Relaxed structures: C2/m NbSb2(20-1) on P-31m Ta2N(11-2-1)

2 cells of NbSb2(20-1) on 1 of Ta2N(11-2-1), with [010] along [2-1-13]; the film is strained by +0.5% and −4.9% in the plane and +1.6% along its normal. The learned potential PET-MAD placed the film on the substrate, for up to three pairs of terminations. DFT then relaxed up to 6 Å on each side of the interface, with the rest of the substrate held and the rest of the film rigid, and the same atoms of each slab alone.

The interface (15 N, 12 Nb, 24 Sb and 30 Ta atoms), relaxed in r2SCAN+rVV10:
81
Lattice="7.2185 0 0 -1.4273 7.076 0 0 0 40.32" pbc="T T F"
N -0.886 6.639 7.196
N 4.2 0.532 7.987
Ta 6.345 0.719 8.008
N 6.107 2.861 7.987
Ta 0.98 3.062 8.132
Ta 2.986 5.516 8.137
Ta 2.053 0.318 8.284
Ta 5.898 5.008 8.282
Ta 4.012 2.632 8.429
N 2.489 3.873 9.334
Ta 0.961 5.123 10.232
Ta 4.31 0.427 10.299
Ta 6.229 2.77 10.296
N 2.176 0.179 10.447
N 6.049 4.912 10.447
Ta -1.396 7.052 10.641
Ta 1.995 2.3 10.651
Ta 3.935 4.662 10.65
N 5.793 1.172 11.643
Ta 2.39 0.013 12.613
Ta 4.321 2.372 12.613
Ta 6.251 4.73 12.613
N 2.181 2.14 12.817
N 4.125 4.517 12.816
Ta 0.052 1.93 12.992
Ta 1.993 4.279 12.982
Ta 3.923 6.651 12.992
N 0.514 5.487 13.943
Ta 4.335 4.336 14.947
Ta 2.386 1.988 14.96
Ta -0.953 6.705 14.955
N 0.255 1.74 15.178
N 4.134 6.491 15.158
Ta 5.338 1.551 15.328
Ta 0.053 3.897 15.285
Ta 1.983 6.278 15.265
N 3.818 2.795 16.324
Ta 2.306 4.031 17.217
Ta 0.392 1.641 17.343
Ta 4.293 6.296 17.265
N 0.191 3.78 17.386
N 2.146 6.178 17.358
Ta 3.333 1.171 17.59
Ta 5.336 3.487 17.618
Ta 0.044 5.867 17.623
Sb 5.483 1.098 19.354
Sb 1.62 0.815 19.859
Sb 1.738 4.798 19.943
Sb 5.307 5.05 19.875
Nb 3.535 2.801 20.466
Nb -0.172 2.843 20.753
Nb -0.018 5.682 21.906
Nb 3.552 5.594 21.967
Sb 3.357 0.679 22.396
Sb 6.832 0.633 22.478
Sb 1.711 3.574 22.87
Sb 5.307 3.604 22.852
Sb -0.051 5.468 24.858
Sb 3.558 5.468 24.858
Sb -0.216 1.39 25.177
Sb 3.393 1.39 25.177
Nb 1.672 3.446 25.831
Nb 5.281 3.446 25.831
Nb 1.813 6.277 27.014
Nb 5.422 6.277 27.014
Sb 1.512 1.255 27.665
Sb 5.121 1.255 27.665
Sb -0.073 4.251 27.989
Sb 3.536 4.251 27.989
Sb 1.777 6.128 29.961
Sb 5.386 6.128 29.961
Sb 1.642 2.05 30.356
Sb 5.251 2.05 30.356
Nb -0.109 4.108 30.921
Nb 3.5 4.108 30.921
Nb 0.035 6.883 32.057
Nb 3.644 6.883 32.057
Sb -0.258 1.91 32.901
Sb 3.351 1.91 32.901
Sb 1.74 4.901 33.173
Sb 5.349 4.901 33.173

The strained slab of C2/m NbSb2(20-1) alone (12 Nb and 24 Sb atoms), relaxed in r2SCAN+rVV10:
36
Lattice="7.2185 0 0 -1.4273 7.076 0 0 0 26.88" pbc="T T F"
Sb 1.791 4.893 6.784
Sb 5.4 4.893 6.784
Sb 1.614 0.798 6.867
Sb 5.223 0.798 6.867
Nb -0.102 2.88 7.759
Nb 3.507 2.879 7.759
Nb 0.032 5.638 8.924
Nb 3.642 5.638 8.923
Sb 3.3 0.639 9.435
Sb 6.909 0.639 9.435
Sb 1.753 3.608 9.881
Sb 5.362 3.608 9.881
Sb 0.003 5.477 11.873
Sb 3.613 5.477 11.873
Sb -0.162 1.398 12.192
Sb 3.448 1.398 12.192
Nb 1.727 3.454 12.846
Nb 5.336 3.454 12.846
Nb 1.867 6.285 14.029
Nb 5.477 6.285 14.029
Sb 1.566 1.263 14.68
Sb 5.176 1.263 14.68
Sb -0.018 4.26 15.005
Sb 3.591 4.26 15.005
Sb 1.832 6.137 16.976
Sb 5.441 6.137 16.976
Sb 1.696 2.058 17.372
Sb 5.306 2.058 17.372
Nb -0.054 4.116 17.936
Nb 3.555 4.116 17.936
Nb 0.089 6.891 19.072
Nb 3.698 6.891 19.072
Sb -0.203 1.918 19.916
Sb 3.406 1.918 19.916
Sb 1.795 4.909 20.188
Sb 5.404 4.909 20.188

The interface (15 N, 12 Nb, 24 Sb and 30 Ta atoms), relaxed in r2SCAN+rVV10:
81
Lattice="7.2185 0 0 -1.4273 7.076 0 0 0 38.4" pbc="T T F"
N 4.205 0.494 6.613
N 6.146 2.866 6.608
Ta 1.016 3.058 6.656
Ta 2.999 5.482 6.659
Ta 6.331 0.732 6.756
Ta 2.052 0.359 6.955
Ta 4.027 2.621 7.031
Ta 5.851 5.004 6.954
N 2.494 3.872 7.918
Ta 4.319 0.408 8.906
Ta 6.248 2.764 8.901
Ta 0.988 5.1 8.868
N 2.18 0.165 9.041
N 6.062 4.912 9.04
Ta 2.003 2.311 9.264
Ta 3.925 4.654 9.265
Ta -1.385 7.043 9.27
N 5.793 1.171 10.249
Ta 2.39 0.013 11.218
Ta 4.321 2.372 11.218
Ta 6.251 4.73 11.218
N 2.182 2.153 11.403
N 4.112 4.511 11.403
Ta 0.043 1.934 11.589
Ta 1.974 4.293 11.589
Ta 3.904 6.651 11.589
N 0.484 5.505 12.537
Ta 2.398 1.98 13.566
Ta 4.344 4.332 13.568
Ta -0.977 6.711 13.555
N 0.252 1.762 13.746
N 4.117 6.474 13.758
Ta 0.052 3.905 13.864
Ta 1.968 6.258 13.857
Ta 5.33 1.536 13.968
N 3.851 2.74 14.996
Ta 2.305 4.002 15.748
Ta 0.415 1.633 15.903
N 2.169 6.067 15.92
Ta 4.296 6.358 15.927
N 0.229 3.765 15.989
Ta 3.322 1.044 16.201
Ta 5.364 3.576 16.235
Ta -0.035 5.875 16.176
N 0.009 0.065 17.093
Sb 4.967 1.622 18.417
Sb 1.765 2.548 18.468
Sb 4.191 5.011 18.537
Sb 1.091 6.135 18.667
Nb 0.02 0.23 19.237
Nb -0.655 3.834 19.335
Nb 2.832 0.996 20.589
Nb 2.147 4.473 20.582
Sb 3.775 6.756 21.139
Sb 4.516 3.189 21.15
Sb 0.475 2.248 21.493
Sb -0.23 5.791 21.514
Sb 2.672 0.896 23.53
Sb 1.959 4.434 23.53
Sb 5.212 3.466 23.849
Sb 4.498 7.004 23.849
Nb 0.349 2.185 24.503
Nb -0.365 5.723 24.503
Nb 3.096 2.883 25.686
Nb 2.382 6.421 25.686
Sb 5.452 1.595 26.337
Sb 4.738 5.133 26.337
Sb 1.484 0.634 26.662
Sb 0.77 4.172 26.662
Sb 2.958 2.819 28.633
Sb 2.244 6.357 28.633
Sb 6.205 1.88 29.029
Sb 5.491 5.418 29.029
Nb 1.35 0.57 29.593
Nb 0.637 4.108 29.593
Nb 4.042 1.26 30.729
Nb 3.328 4.798 30.729
Sb 5.73 3.528 31.573
Sb 5.016 7.066 31.573
Sb 1.762 2.54 31.845
Sb 1.048 6.078 31.845
